Relaxed crystal structures

PdAl2O4 (P42/mcm), relaxed in r2SCAN:
{"group": "P4_2/mcm", "cell": {"a": 4.272, "c": 9.277}, "sites": [["Pd", "2a", 0, 0, 0], ["Al", "4e", 0, 0.5, 0.25], ["O", "8o", 0.2452, 0.2452, 0.1508]]}

PdAl2O4 (P21/c), relaxed in r2SCAN:
{"group": "P2_1/c", "cell": {"a": 7.235, "b": 4.362, "c": 5.143, "beta": 117.54}, "sites": [["Pd", "2d", 0.5, 0, 0.5], ["Al", "4e", 0.1566, 0.0191, 0.7685], ["O", "4e", 0.0868, 0.7824, 0.4403], ["O", "4e", 0.3236, 0.2649, 0.6269]]}

PdAl2O4 (P21/c), relaxed in r2SCAN:
{"group": "P2_1/c", "cell": {"a": 28.565, "b": 4.662, "c": 5.151, "beta": 88.74}, "sites": [["Pd", "2b", 0.5, 0, 0], ["Pd", "4e", 0.4268, 0.5005, 0.0046], ["Pd", "4e", 0.3535, 0.0028, -0.0005], ["Al", "4e", 0.0361, 0.0008, 0.6769], ["Al", "4e", 0.0866, 0.001, 0.239], ["Al", "4e", 0.1586, 0.4992, 0.0928], ["Al", "4e", 0.2102, 0.5089, 0.654], ["Al", "4e", 0.2809, 0.0006, 0.4961], ["O", "4e", 0.0237, 0.8463, 0.3315], ["O", "4e", 0.0614, 0.3079, 0.458], ["O", "4e", 0.0989, 0.8466, 0.5846], ["O", "4e", 0.1467, 0.3457, 0.7487], ["O", "4e", 0.1834, 0.8062, 0.8758], ["O", "4e", 0.2232, 0.3336, 0.9928], ["O", "4e", 0.268, 0.8156, 0.1894], ["O", "4e", 0.3151, 0.2783, 0.2417], ["O", "4e", 0.39, 0.7583, 0.2542], ["O", "4e", 0.4634, 0.2528, 0.2527]]}

PdAl2O4 (P2/m), relaxed in r2SCAN:
{"group": "P2/m", "cell": {"a": 48.63, "b": 2.918, "c": 5.557, "beta": 89.64}, "sites": [["Pd", "2n", 0.344, 0.5, 0.4874], ["Pd", "2m", 0.3749, 0, -0.0049], ["Pd", "2n", 0.4061, 0.5, 0.5], ["Pd", "2m", 0.4374, 0, 0.001], ["Pd", "2n", 0.4687, 0.5, 0.5008], ["Pd", "1d", 0.5, 0, 0], ["Al", "2m", 0.021, 0, 0.7483], ["Al", "2n", 0.0375, 0.5, 0.2343], ["Al", "2m", 0.0808, 0, 0.5064], ["Al", "2n", 0.0974, 0.5, -0.0075], ["Al", "2n", 0.1393, 0.5, 0.489], ["Al", "2m", 0.156, 0, 0.9743], ["Al", "2n", 0.1991, 0.5, 0.2484], ["Al", "2m", 0.2162, 0, 0.734], ["Al", "2m", 0.2572, 0, 0.2316], ["Al", "2n", 0.2753, 0.5, 0.7083], ["Al", "2m", 0.3156, 0, -0.0042], ["O", "2n", 0.0009, 0.5, 0.7401], ["O", "2m", 0.038, 0, 0.0245], ["O", "2m", 0.0411, 0, 0.4777], ["O", "2n", 0.0773, 0.5, 0.263], ["O", "2n", 0.0805, 0.5, 0.7162], ["O", "2m", 0.1175, 0, 0.0007], ["O", "2m", 0.1193, 0, 0.4807], ["O", "2n", 0.1563, 0.5, 0.7652], ["O", "2n", 0.1595, 0.5, 0.2186], ["O", "2m", 0.1957, 0, 0.0037], ["O", "2m", 0.1989, 0, 0.4586], ["O", "2n", 0.2364, 0.5, 0.7409], ["O", "2n", 0.2374, 0.5, 0.2227], ["O", "2m", 0.2749, 0, 0.5039], ["O", "2m", 0.2776, 0, 0.9629], ["O", "2n", 0.3147, 0.5, 0.7602], ["O", "2n", 0.3202, 0.5, 0.1935], ["O", "2n", 0.3756, 0.5, 0.2494], ["O", "2n", 0.3741, 0.5, 0.7429], ["O", "2n", 0.4375, 0.5, 0.2551], ["O", "2n", 0.4372, 0.5, 0.7472], ["O", "2n", 0.5001, 0.5, 0.2538]]}

Al2O3 (C2/m), no spin, relaxed in r2SCAN:
{"group": "C2/m", "cell": {"a": 11.808, "b": 2.91, "c": 5.62, "beta": 104.05}, "sites": [["Al", "4i", 0.0904, 0, 0.7957], ["Al", "4i", 0.342, 0, 0.6828], ["O", "4i", 0.1606, 0, 0.1089], ["O", "4i", 0.4952, 0, 0.2573], ["O", "4i", 0.8265, 0, 0.433]]}

PdAl2O4 (C2/m), relaxed in r2SCAN:
{"group": "C2/m", "cell": {"a": 97.195, "b": 2.935, "c": 5.572, "beta": 88.52}, "sites": [["Pd", "2c", 0, 0, 0.5], ["Pd", "4i", 0.4218, 0, 0.0349], ["Pd", "4i", 0.9377, 0, 0.528], ["Pd", "4i", 0.4531, 0, 0.0211], ["Pd", "4i", 0.9689, 0, 0.514], ["Pd", "4i", 0.4845, 0, 0.007], ["Al", "4i", 0.2608, 0, 0.1322], ["Al", "4i", 0.769, 0, 0.6151], ["Al", "4i", 0.79, 0, 0.1049], ["Al", "4i", 0.2982, 0, 0.5877], ["Al", "4i", 0.8198, 0, 0.8524], ["Al", "4i", 0.328, 0, 0.3351], ["Al", "4i", 0.349, 0, 0.8252], ["Al", "4i", 0.8572, 0, 0.3078], ["Al", "4i", 0.3787, 0, 0.5704], ["Al", "4i", 0.8871, 0, 0.0532], ["Al", "4i", 0.9085, 0, 0.5403], ["O", "4i", 0.759, 0, 0.8896], ["O", "4i", 0.7606, 0, 0.3413], ["O", "4i", 0.279, 0, 0.62], ["O", "4i", 0.28, 0, 0.0999], ["O", "4i", 0.7984, 0, 0.3787], ["O", "4i", 0.8, 0, 0.8303], ["O", "4i", 0.318, 0, 0.6096], ["O", "4i", 0.3196, 0, 0.0614], ["O", "4i", 0.838, 0, 0.3394], ["O", "4i", 0.839, 0, 0.8205], ["O", "4i", 0.3575, 0, 0.0982], ["O", "4i", 0.3589, 0, 0.5501], ["O", "4i", 0.8771, 0, 0.3325], ["O", "4i", 0.8788, 0, 0.7747], ["O", "4i", 0.3964, 0, 0.0591], ["O", "4i", 0.3992, 0, 0.5449], ["O", "4i", 0.9216, 0, 0.7741], ["O", "4i", 0.9216, 0, 0.2958], ["O", "4i", 0.9533, 0, 0.7676], ["O", "4i", 0.9533, 0, 0.2746], ["O", "4i", 0.9845, 0, 0.7542], ["O", "4i", 0.9845, 0, 0.2597]]}

PdAl2O4 (C2/m), relaxed in r2SCAN:
{"group": "C2/m", "cell": {"a": 16.747, "b": 2.958, "c": 5.825, "beta": 106.17}, "sites": [["Pd", "2b", 0, 0.5, 0], ["Pd", "2c", 0, 0, 0.5], ["Al", "4i", 0.3175, 0, 0.1755], ["Al", "4i", 0.8398, 0, 0.689], ["O", "4i", 0.8, 0, 0.3728], ["O", "4i", 0.8056, 0, 0.9552], ["O", "4i", 0.3961, 0, 0.7322], ["O", "4i", 0.4378, 0, 0.2659]]}

PdAl2O4 (C2/m), relaxed in r2SCAN:
{"group": "C2/m", "cell": {"a": 84.545, "b": 2.955, "c": 5.708, "beta": 92.35}, "sites": [["Pd", "2b", 0, 0.5, 0], ["Pd", "2c", 0, 0, 0.5], ["Pd", "4i", 0.4329, 0, 0.3884], ["Pd", "4i", 0.9322, 0, 0.8794], ["Pd", "4i", 0.4662, 0, 0.1953], ["Pd", "4i", 0.9663, 0, 0.6965], ["Al", "4i", 0.2623, 0, 0.1425], ["Al", "4i", 0.771, 0, 0.6335], ["Al", "4i", 0.7957, 0, 0.1489], ["Al", "4i", 0.3043, 0, 0.6403], ["Al", "4i", 0.829, 0, 0.9251], ["Al", "4i", 0.3375, 0, 0.4153], ["Al", "4i", 0.3625, 0, 0.9318], ["Al", "4i", 0.8708, 0, 0.4306], ["Al", "4i", 0.3965, 0, 0.6977], ["Al", "4i", 0.902, 0, 0.1907], ["O", "4i", 0.7603, 0, 0.9006], ["O", "4i", 0.7619, 0, 0.3496], ["O", "4i", 0.2824, 0, 0.6496], ["O", "4i", 0.2843, 0, 0.1328], ["O", "4i", 0.8048, 0, 0.4328], ["O", "4i", 0.8064, 0, 0.8814], ["O", "4i", 0.327, 0, 0.6833], ["O", "4i", 0.3285, 0, 0.1317], ["O", "4i", 0.8489, 0, 0.4296], ["O", "4i", 0.851, 0, 0.9177], ["O", "4i", 0.3719, 0, 0.2147], ["O", "4i", 0.3727, 0, 0.6617], ["O", "4i", 0.8934, 0, 0.4713], ["O", "4i", 0.8949, 0, 0.8991], ["O", "4i", 0.4124, 0, 0.2086], ["O", "4i", 0.4202, 0, 0.6927], ["O", "4i", 0.4429, 0, 0.0727], ["O", "4i", 0.4561, 0, 0.5073], ["O", "4i", 0.4765, 0, 0.8867], ["O", "4i", 0.4898, 0, 0.31]]}

PdAl2O4 (P-1), relaxed in r2SCAN:
{"group": "P-1", "cell": {"a": 5.536, "b": 2.889, "c": 5.472, "alpha": 72.66, "beta": 89.89, "gamma": 61.1}, "sites": [["Pd", "1f", 0.5, 0, 0.5], ["Al", "1a", 0, 0, 0], ["Al", "1d", 0.5, 0, 0], ["O", "2i", 0.204, 0.2216, 0.1838], ["O", "2i", 0.693, 0.1885, 0.1942]]}

PdAl2O4 (Imma), relaxed in r2SCAN:
{"group": "Imma", "cell": {"a": 5.976, "b": 5.703, "c": 8.357}, "sites": [["Pd", "4b", 0, 0, 0.5], ["Al", "4d", 0.25, 0.25, 0.75], ["Al", "4e", 0, 0.25, 0.1127], ["O", "8h", 0, 0.9852, 0.2383], ["O", "8i", 0.2283, 0.25, 0.975]]}

PdAl2O4 (P21/c), relaxed in r2SCAN+rVV10:
{"group": "P2_1/c", "cell": {"a": 28.43, "b": 4.656, "c": 5.144, "beta": 88.66}, "sites": [["Pd", "2b", 0.5, 0, 0], ["Pd", "4e", 0.4272, 0.5006, 0.0044], ["Pd", "4e", 0.3542, 0.0031, -0.0008], ["Al", "4e", 0.0362, 0.0008, 0.6768], ["Al", "4e", 0.0869, 0.0009, 0.2384], ["Al", "4e", 0.1591, 0.4992, 0.092], ["Al", "4e", 0.2109, 0.5089, 0.6528], ["Al", "4e", 0.2818, 0.0007, 0.4947], ["O", "4e", 0.0238, 0.8464, 0.3314], ["O", "4e", 0.0616, 0.3081, 0.4576], ["O", "4e", 0.0992, 0.8466, 0.584], ["O", "4e", 0.1472, 0.3458, 0.7477], ["O", "4e", 0.1839, 0.8063, 0.8748], ["O", "4e", 0.2239, 0.3338, 0.9916], ["O", "4e", 0.2689, 0.8155, 0.1878], ["O", "4e", 0.3158, 0.2781, 0.2415], ["O", "4e", 0.3905, 0.7587, 0.2538], ["O", "4e", 0.4636, 0.2532, 0.2526]]}

PdAl2O4 (P2/m), relaxed in r2SCAN+rVV10:
{"group": "P2/m", "cell": {"a": 48.438, "b": 2.911, "c": 5.549, "beta": 89.61}, "sites": [["Pd", "2n", 0.3443, 0.5, 0.4877], ["Pd", "2m", 0.3753, 0, -0.0051], ["Pd", "2n", 0.4064, 0.5, 0.4997], ["Pd", "2m", 0.4376, 0, 0.0008], ["Pd", "2n", 0.4688, 0.5, 0.5007], ["Pd", "1d", 0.5, 0, 0], ["Al", "2m", 0.0211, 0, 0.7483], ["Al", "2n", 0.0376, 0.5, 0.2342], ["Al", "2m", 0.081, 0, 0.5065], ["Al", "2n", 0.0976, 0.5, -0.0075], ["Al", "2n", 0.1397, 0.5, 0.489], ["Al", "2m", 0.1563, 0, 0.9743], ["Al", "2n", 0.1994, 0.5, 0.2485], ["Al", "2m", 0.2166, 0, 0.7339], ["Al", "2m", 0.2578, 0, 0.2316], ["Al", "2n", 0.2758, 0.5, 0.7083], ["Al", "2m", 0.3163, 0, -0.0036], ["O", "2n", 0.0009, 0.5, 0.7404], ["O", "2m", 0.0382, 0, 0.024], ["O", "2m", 0.0412, 0, 0.4772], ["O", "2n", 0.0774, 0.5, 0.2635], ["O", "2n", 0.0804, 0.5, 0.7167], ["O", "2m", 0.1178, 0, 0.0004], ["O", "2m", 0.1195, 0, 0.4811], ["O", "2n", 0.1568, 0.5, 0.7647], ["O", "2n", 0.1598, 0.5, 0.2181], ["O", "2m", 0.1961, 0, 0.0042], ["O", "2m", 0.1991, 0, 0.459], ["O", "2n", 0.2369, 0.5, 0.7404], ["O", "2n", 0.2378, 0.5, 0.2231], ["O", "2m", 0.2757, 0, 0.5034], ["O", "2m", 0.2781, 0, 0.9622], ["O", "2n", 0.3153, 0.5, 0.7609], ["O", "2n", 0.3204, 0.5, 0.1951], ["O", "2n", 0.3759, 0.5, 0.2488], ["O", "2n", 0.3745, 0.5, 0.743], ["O", "2n", 0.4377, 0.5, 0.2546], ["O", "2n", 0.4374, 0.5, 0.7472], ["O", "2n", 0.5001, 0.5, 0.2535]]}

PdAl2O4 (C2/m), relaxed in r2SCAN:
{"group": "C2/m", "cell": {"a": 44.732, "b": 2.906, "c": 5.542, "beta": 94.49}, "sites": [["Pd", "2a", 0, 0, 0], ["Pd", "4i", 0.0681, 0, 0.0237], ["Pd", "4i", 0.4658, 0, 0.4871], ["Al", "4i", 0.1431, 0, 0.2838], ["Al", "4i", 0.2268, 0, 0.8442], ["Al", "4i", 0.2922, 0, 0.6512], ["Al", "4i", 0.337, 0, 0.1781], ["Al", "4i", 0.4006, 0, 0.4504], ["O", "4i", 0.0333, 0, 0.7673], ["O", "4i", 0.0352, 0, 0.2602], ["O", "4i", 0.094, 0, 0.7441], ["O", "4i", 0.1002, 0, 0.3145], ["O", "4i", 0.1848, 0, 0.8352], ["O", "4i", 0.1857, 0, 0.3336], ["O", "4i", 0.27, 0, 0.9075], ["O", "4i", 0.2727, 0, 0.3648], ["O", "4i", 0.357, 0, 0.9206], ["O", "4i", 0.359, 0, 0.4608]]}
